Relaxed structures from a DFT study of the gas-phase ligand exchange NbBr5 + Al(CH3)3 → Nb(CH3)Br4 + Al(CH3)2Br

They can include metastable forms and fragments. Learned potentials proposed many of the starting structures.

A free molecule (4 Br, 1 C, 3 H and 1 Nb atoms, singlet), relaxed in ωB97X-D3(BJ):
9
pbc="F F F"
Nb 0.163 -0.271 0.807
Br -0.984 -2.281 -0.013
Br 2.2 -1.47 1.239
Br 1.215 1.908 1.189
Br -1.487 0.097 2.518
C -0.214 0.441 -1.177
H 0.245 -0.282 -1.871
H -1.306 0.408 -1.325
H 0.168 1.449 -1.367

The products' complex (1 Al, 5 Br, 3 C, 9 H and 1 Nb atoms, singlet), relaxed in ωB97X-D3(BJ):
19
pbc="F F F"
Nb 0.964 -1.564 -1.097
Br 1.725 0.931 -0.651
Br 2.316 -2.261 0.814
Br -0.569 -0.74 -2.813
Br -0.929 -0.786 0.737
Br 2.665 -2.156 -2.696
Al -0.245 1.527 0.704
C 0.419 2.022 2.458
H 0.95 2.99 2.431
H -0.403 2.12 3.188
H 1.121 1.266 2.847
C -0.264 -3.282 -0.842
H 0.275 -3.954 -1.54
H -1.296 -3.148 -1.185
H -0.236 -3.708 0.168
C -1.437 2.529 -0.453
H -1.596 2.012 -1.413
H -1.034 3.532 -0.674
H -2.425 2.669 0.018

An intermediate (1 Al, 5 Br, 3 C, 9 H and 1 Nb atoms, singlet), relaxed in ωB97X-D3(BJ):
19
pbc="F F F"
Nb -0.858 -0.494 2.13
Br 1.286 -1.651 2.29
Br -0.837 0.615 4.286
Br -2.813 0.599 1.158
Br -2.125 -2.391 2.939
Br 0.537 1.732 1.491
Al 0.493 0.596 -0.604
C -0.616 -1.175 -0.101
H -1.193 -1.968 0.414
H -1.297 -0.876 -0.915
H 0.254 -1.728 -0.491
C 2.296 0.003 -1.036
H 2.773 -0.551 -0.213
H 2.936 0.873 -1.262
H 2.307 -0.644 -1.931
C -0.622 1.603 -1.841
H -1.609 1.854 -1.421
H -0.127 2.552 -2.11
H -0.787 1.05 -2.782

The reactants' complex (1 Al, 5 Br, 3 C, 9 H and 1 Nb atoms, singlet), relaxed in ωB97X-D3(BJ):
19
pbc="F F F"
Nb -1.709 2.219 -1.384
Br -2.235 -0.044 -1.887
Br -0.878 1.479 0.883
Br -2.61 3.001 -3.501
Br 0.471 3.021 -1.902
Br -3.252 3.618 -0.189
Al 0.629 -0.804 0.603
C 1.573 -0.469 2.292
H 0.889 -0.439 3.158
H 2.3 -1.277 2.492
H 2.142 0.476 2.281
C -0.835 -2.121 0.61
H -1.019 -2.582 -0.375
H -1.791 -1.694 0.958
H -0.588 -2.939 1.311
C 1.566 -0.404 -1.079
H 2.185 0.506 -1.015
H 2.256 -1.239 -1.3
H 0.908 -0.307 -1.958
